Relaxed surfaces of Sn7Mg9In15BiN32 (Cm)

Miller indices refer to the conventional cell with roughly a = 24.2 Å, b = 14.0 Å, c = 5.6 Å, beta = 90.0°. A slab's termination, or an adsorbate's site, needn't be the most stable one. Unless it was free, the lattice is the bulk crystal's, which may come from another functional.

A (100) slab (1 Bi, 15 In, 9 Mg, 32 N and 7 Sn atoms), relaxed in r2SCAN with the first 32 atoms held:
64
Lattice="5.6012 0 0 0 13.9253 0 0 0 24.5729" pbc="T T F"
N 3.436 0 10.326
In 5.592 0 10.339
N 3.514 3.532 10.345
Sn 5.587 3.5 10.316
In 0.003 6.963 10.293
N 3.427 6.963 10.304
N 3.514 10.393 10.345
Sn 5.587 10.425 10.316
N 0.622 1.809 11.349
In 2.794 1.77 11.348
N 0.704 5.175 11.296
Mg 2.802 5.237 11.318
Mg 2.802 8.689 11.318
N 0.704 8.751 11.296
N 0.622 12.116 11.349
In 2.794 12.155 11.348
In 0.001 5.201 13.339
N 3.427 5.265 13.317
In 0.001 8.724 13.339
N 3.427 8.66 13.317
Mg 0.005 1.714 13.357
N 3.506 1.672 13.375
Mg 0.005 12.211 13.357
N 3.506 12.253 13.375
In 2.8 3.457 14.347
Sn 2.789 6.963 14.32
In 2.8 10.468 14.347
N 0.707 0 14.373
Sn 2.794 0 14.369
N 0.629 3.424 14.387
N 0.716 6.963 14.357
N 0.629 10.501 14.387
N 3.409 1.777 7.205
N 3.409 12.148 7.205
N 3.541 5.254 7.261
N 3.541 8.671 7.261
In 5.438 1.774 7.461
Mg 5.528 5.241 7.488
Mg 5.528 8.684 7.488
In 5.438 12.151 7.461
N 0.674 0 8.239
In 2.822 0 8.188
In 2.822 3.522 8.238
N 0.702 6.963 8.21
Bi 2.848 6.963 8.224
In 2.822 10.404 8.238
N 0.654 3.533 8.326
N 0.654 10.392 8.326
N 3.541 0 16.337
N 3.534 6.963 16.301
Sn 0.044 0 16.37
Sn 0.043 3.434 16.421
N 3.558 3.422 16.426
Mg 0.02 6.963 16.411
Sn 0.043 10.491 16.421
N 3.558 10.503 16.426
Mg 2.739 1.706 17.128
In 2.669 5.203 17.131
In 2.669 8.722 17.131
Mg 2.739 12.22 17.128
N 0.745 1.702 17.252
N 0.629 5.192 17.267
N 0.629 8.734 17.267
N 0.745 12.223 17.252

A (010) slab (2 Bi, 30 In, 18 Mg, 64 N and 14 Sn atoms), relaxed in r2SCAN:
128
Lattice="5.6012 0 0 -0.0178 24.1752 0 0 0 31.8357" pbc="T T F"
N 3.381 21.058 7.005
N 0.612 23.161 7.219
In 5.41 21.244 7.316
In 2.67 22.979 7.339
In 2.784 20.014 8.788
N 3.529 0.001 8.861
Sn 0.007 0.073 8.876
N 0.607 1.994 8.914
N 0.629 20.036 8.875
N 3.474 18.034 9.004
In 2.642 1.919 9.127
Sn 5.413 18.197 9.22
Mg 0.013 3.082 10.579
Mg -0.006 21.216 10.627
N 3.478 21.173 10.551
N 0.659 23.193 10.59
Mg 2.793 23.152 10.633
N 3.537 3.01 10.689
N 0.633 4.994 10.695
Mg 2.797 17.001 10.654
N 0.726 17.092 10.65
In 2.651 4.961 10.859
N 3.441 15.108 10.885
In 5.476 15.153 10.99
Sn 0.023 0.031 12.3
N 3.525 0.052 12.282
N 0.722 1.986 12.341
In 0.047 6.174 12.315
Bi 2.801 20.138 12.291
N 0.66 20.177 12.297
Sn 2.802 1.994 12.392
N 3.498 6.139 12.409
N 3.423 18.105 12.394
N 0.634 8.218 12.477
N 0.765 14.018 12.522
Sn 2.855 14 12.487
In -0.009 18.143 12.507
N 3.562 12.117 12.599
In 2.673 8.065 12.688
Mg 5.539 12.156 12.799
N 3.531 3.028 14.017
Mg 0.038 3.066 14.036
Mg 0.017 21.189 14.039
N 3.506 21.203 13.981
N 0.686 23.189 13.987
Mg 2.81 23.18 13.996
N 0.647 5.073 14.217
In 2.814 5.054 14.203
N 3.435 15.101 14.221
N 0.717 17.117 14.231
Mg 2.818 17.083 14.156
In 0.026 9.093 14.295
N 3.476 9.102 14.341
In 2.832 11.158 14.306
In 0.002 15.074 14.313
N 0.664 11.152 14.432
Sn 0.011 0.005 15.686
N 0.657 1.979 15.736
N 0.632 20.109 15.725
In 2.803 20.144 15.732
N 3.524 24.152 15.67
In 2.834 2.011 15.81
N 3.533 18.104 15.849
Sn 0.019 6.05 15.922
Sn 0.011 18.137 15.914
N 3.542 6.017 15.986
In 2.825 14.099 16.025
N 0.641 8.021 16.111
In 2.812 8.057 16.103
Sn 0.002 12.093 16.15
N 0.648 14.066 16.099
N 3.533 12.064 16.166
N 0.655 23.24 17.404
In 0.011 2.987 17.523
In 0.017 21.18 17.54
N 3.467 21.189 17.494
In 2.823 23.245 17.529
N 3.444 3.013 17.615
N 0.725 5.029 17.605
In 2.805 17.141 17.633
N 0.638 17.161 17.619
Mg 2.827 4.996 17.679
Mg 0.026 9.101 17.796
N 0.695 11.101 17.849
Mg 2.819 11.093 17.839
N 3.522 15.116 17.819
Mg 0.029 15.154 17.799
N 3.515 9.116 17.854
Mg 5.548 0.068 19.037
In 2.664 20.152 19.148
N 3.571 0.03 19.237
N 0.774 1.93 19.314
Sn 2.864 1.912 19.349
In 0 6.056 19.329
N 3.432 6.018 19.442
Sn 2.793 14.082 19.443
N 3.489 18.226 19.427
N 0.625 20.305 19.359
N 0.668 8.089 19.539
Bi 2.81 8.05 19.544
Sn 0.014 12.118 19.536
N 0.713 14.074 19.494
In 0.038 18.262 19.521
N 3.516 12.14 19.554
In 5.485 3.065 20.845
N 3.45 3.02 20.951
In 2.642 17.049 20.977
N 3.528 15.097 21.146
N 0.624 17.081 21.141
Mg 2.806 4.913 21.181
N 0.735 5.004 21.185
Mg 0.003 9.128 21.208
N 0.668 11.105 21.245
Mg 2.802 11.064 21.203
N 3.487 9.085 21.285
Mg 0.005 15.169 21.257
Sn 5.422 6.11 22.615
In 2.633 14.006 22.709
N 3.483 5.946 22.832
N 0.598 14.081 22.922
N 0.638 7.948 22.96
In 2.793 7.926 23.048
N 3.52 12.089 22.974
Sn -0.002 12.161 22.96
In 5.419 9.156 24.52
In 2.678 10.891 24.497
N 0.62 11.073 24.616
N 3.39 8.971 24.83

A (100) slab (1 Bi, 15 In, 9 Mg, 32 N and 7 Sn atoms), relaxed in r2SCAN with the first 32 atoms held:
64
Lattice="5.6012 0 0 0 13.9253 0 0 0 24.5802" pbc="T T F"
N 3.511 0 10.228
Mg 0.003 6.963 10.24
N 3.502 6.963 10.181
Sn 0 0 10.254
N 3.52 3.409 10.293
Sn 5.594 3.424 10.269
N 3.52 10.516 10.293
Sn 5.594 10.501 10.269
N 0.685 1.71 11.242
N 0.626 5.172 11.201
In 2.802 5.207 11.224
In 2.802 8.719 11.224
N 0.626 8.754 11.201
N 0.685 12.216 11.242
Mg 2.814 1.702 11.256
Mg 2.814 12.223 11.256
N 3.511 1.698 13.231
N 3.511 12.228 13.231
Mg 0.018 1.721 13.253
In 0.002 5.182 13.27
N 3.444 5.197 13.268
In 0.002 8.743 13.27
N 3.444 8.728 13.268
Mg 0.018 12.204 13.253
N 0.671 0 14.236
Bi 2.799 0 14.274
N 0.631 3.413 14.342
In 2.803 3.43 14.303
N 0.642 6.963 14.279
In 2.796 6.963 14.293
N 0.631 10.512 14.342
In 2.803 10.495 14.303
N 3.552 1.661 7.255
N 3.417 5.244 7.27
N 3.417 8.681 7.27
N 3.552 12.264 7.255
Mg 5.523 1.672 7.47
In 5.466 5.188 7.488
In 5.466 8.737 7.488
Mg 5.523 12.253 7.47
Sn 2.865 0 8.195
In 2.836 3.374 8.18
N 0.738 6.963 8.22
Sn 2.815 6.963 8.195
In 2.836 10.551 8.18
N 0.754 0 8.292
N 0.661 3.415 8.269
N 0.661 10.51 8.269
N 3.487 0 16.312
In 0.073 0 16.391
Sn 0.05 3.393 16.377
N 3.566 3.421 16.375
In 0.023 6.963 16.387
N 3.472 6.963 16.403
Sn 0.05 10.532 16.377
N 3.566 10.504 16.375
Mg 2.737 1.71 17.119
In 2.688 5.153 17.147
In 2.688 8.772 17.147
Mg 2.737 12.215 17.119
N 0.769 1.77 17.299
N 0.635 5.15 17.296
N 0.635 8.775 17.296
N 0.769 12.155 17.299

A (310) slab (2 Bi, 30 In, 18 Mg, 64 N and 14 Sn atoms), relaxed in r2SCAN with the first 64 atoms held:
128
Lattice="5.6012 0 0 -0.0089 24.1332 0 0 0 30.1585" pbc="T T F"
N 0.633 4.043 12.475
In 2.787 4.036 12.487
N 3.436 6.078 12.484
In 5.594 6.089 12.493
N 0.677 10.11 12.477
Mg 2.805 10.11 12.493
N 3.502 12.098 12.456
Sn 5.593 12.085 12.478
N 0.62 16.027 12.502
In 2.791 16.076 12.484
In 5.593 18.091 12.485
N 3.418 18.157 12.498
Mg 2.793 22.121 12.483
N 0.696 22.185 12.495
N 3.505 24.084 12.494
Sn 5.579 24.126 12.486
N 0.622 0.939 14.227
In 2.794 0.973 14.246
N 3.436 3.017 14.247
Mg 0.009 9.093 14.211
N 3.503 9.125 14.205
N 0.677 13.07 14.19
Mg 2.805 13.056 14.198
N 3.511 15.016 14.22
Sn 5.585 15.041 14.207
N 0.707 19.105 14.249
Sn 2.78 19.123 14.217
In -0.008 21.139 14.249
N 3.418 21.095 14.198
In 5.592 3.011 14.258
N 0.622 7.083 14.307
In 2.794 7.088 14.265
N 0.662 10.091 15.924
Mg 0.009 12.073 15.936
N 3.503 12.063 15.905
N 0.618 16.087 15.889
In 2.793 16.105 15.926
N 3.493 18.148 15.902
Mg 0.005 0.015 16.012
N 3.506 0.042 16.049
In 2.794 4.037 16.019
N 0.622 4.07 16.039
N 3.514 6.065 16.033
Sn 5.587 6.051 15.992
Bi 2.79 10.072 15.958
Mg -0.006 18.118 15.954
In 2.791 22.144 15.996
N 0.62 22.153 16.047
Sn 2.794 0.992 17.747
N 3.506 2.937 17.724
Mg 0.005 2.983 17.729
N 0.704 7.01 17.679
Mg 2.802 7.052 17.729
In 0.003 9.06 17.707
N 3.427 9.054 17.716
N 0.622 12.992 17.727
In 2.794 13.026 17.701
N 3.436 15.074 17.69
In 5.594 15.06 17.684
In 2.793 19.145 17.685
N 0.618 19.187 17.683
N 0.707 0.99 17.75
N 3.511 21.167 17.78
Sn 5.585 21.166 17.751
N 3.531 21.16 7.247
N 0.628 19.108 7.324
Mg 5.519 20.964 7.437
In 2.667 19.268 7.474
Sn 0.023 18.024 8.943
N 0.675 22.172 8.921
Bi 2.82 22.192 8.946
N 3.532 0.015 8.962
N 0.617 10.152 9.042
N 3.526 12.231 9.042
N 3.543 18.073 9.014
N 0.621 16.091 9.091
In 2.661 10.358 9.16
Mg 5.508 12.033 9.192
In 2.666 16.163 9.201
Mg 5.511 24.023 9.169
N 0.64 0.968 10.742
In 2.81 1.033 10.681
N 3.383 3.076 10.686
Sn 0.015 9.137 10.694
N 3.533 9.124 10.715
Sn 2.798 13.086 10.746
Mg 0.004 15.058 10.726
N 0.688 19.058 10.685
In -0.004 21.093 10.735
N 3.414 21.124 10.733
N 0.617 7.174 10.78
N 0.711 13.086 10.793
N 3.523 15.022 10.754
Mg 2.794 19.134 10.758
In 5.423 2.93 10.89
In 2.679 7.228 10.905
In 5.436 18.066 19.278
Mg 2.71 22.247 19.283
N 0.709 22.171 19.371
N 3.519 24.12 19.442
N 0.633 3.924 19.486
In 2.808 4.005 19.472
In 0.004 5.966 19.464
N 3.427 6.074 19.478
Mg 2.807 10.009 19.497
N 0.73 10.103 19.47
N 3.519 11.979 19.473
Sn 5.586 12.011 19.453
N 0.651 16.119 19.514
N 3.393 18.169 19.475
Sn 0.022 24.105 19.471
In 2.808 16.155 19.551
Mg 2.735 1.074 20.991
In 5.492 8.918 21.032
In 2.7 13.151 21.038
N 0.741 0.974 21.09
N 3.447 9.001 21.122
In 5.442 14.91 21.07
Sn 0.035 2.889 21.249
N 3.552 2.898 21.238
N 0.633 12.972 21.168
N 0.759 7.019 21.27
Sn 2.848 7.064 21.282
N 3.406 15.083 21.331
In 2.706 4.178 22.748
Mg 5.529 5.82 22.751
N 0.661 3.96 22.86
N 3.563 6.054 22.899

A (110) slab (1 Bi, 15 In, 9 Mg, 32 N and 7 Sn atoms), relaxed in r2SCAN with the first 32 atoms held:
64
Lattice="5.6012 0 0 -0.0089 13.9495 0 0 0 24.58" pbc="T T F"
N 0.707 1.713 10.307
Sn 2.794 1.716 10.305
In 2.794 5.217 10.331
In 2.794 8.737 10.338
N 0.677 12.248 10.301
Mg 2.805 12.239 10.315
N 0.622 5.236 10.365
N 0.622 8.711 10.372
Sn 0 0.008 11.289
N 3.511 0.03 11.276
Mg 0.005 3.449 11.285
N 3.506 3.412 11.258
Sn 5.587 6.975 11.315
Mg 0.009 10.5 11.294
N 3.503 10.53 11.304
N 3.514 6.966 11.357
N 0.685 0.005 13.264
N 0.629 3.409 13.281
In 2.8 3.461 13.29
N 0.704 6.962 13.255
Mg 2.802 6.973 13.32
N 0.662 10.507 13.276
Bi 2.79 10.474 13.296
Mg 2.805 13.938 13.264
N 3.503 12.225 14.246
N 3.52 1.675 14.263
Sn 5.594 1.704 14.264
In 0.001 5.205 14.298
N 3.427 5.256 14.342
In 0.003 8.723 14.304
N 3.427 8.714 14.309
Mg 0.009 12.218 14.277
N 0.604 6.991 7.187
N 0.624 3.407 7.293
N 0.601 13.945 7.33
In 2.633 6.957 7.418
N 0.621 10.544 7.373
In 2.64 0.027 7.511
In 2.637 3.457 7.458
In 2.669 10.507 7.505
Mg 0.015 1.738 8.233
In 0.034 5.196 8.184
N 3.49 5.234 8.247
In 0.016 8.704 8.242
N 3.468 8.723 8.247
N 3.546 1.738 8.344
N 3.541 12.231 8.31
Sn 0.018 12.267 8.288
N 0.674 1.752 16.252
N 0.666 12.153 16.327
In 2.85 1.798 16.378
N 0.773 5.199 16.362
Sn 2.862 5.201 16.386
Mg 2.817 8.686 16.383
N 0.747 8.761 16.395
In 2.824 12.219 16.363
In 5.448 0.008 17.11
Mg 5.531 3.485 17.077
In 5.482 6.947 17.125
Sn 5.434 10.448 17.069
N 3.448 6.964 17.213
N 3.565 3.542 17.278
N 3.492 10.407 17.253
N 3.42 0.011 17.376
